Relaxed crystal structures

Eu2(SO4)3 (C2), relaxed in r2SCAN:
{"group": "C2", "cell": {"a": 10.244, "b": 8.987, "c": 6.813, "beta": 99.49}, "sites": [["Eu", "4c", 0.1989, 0, 0.8001], ["S", "2a", 0, 0.2808, 0], ["S", "4c", 0.1432, 0.8625, 0.2819], ["O", "4c", 0.0024, 0.8705, 0.7423], ["O", "4c", 0.0546, 0.188, 0.8547], ["O", "4c", 0.1047, 0.3752, 0.1107], ["O", "4c", 0.1803, 0.7059, 0.2593], ["O", "4c", 0.1927, 0.9556, 0.1319], ["O", "4c", 0.2021, 0.9173, 0.4807]]}
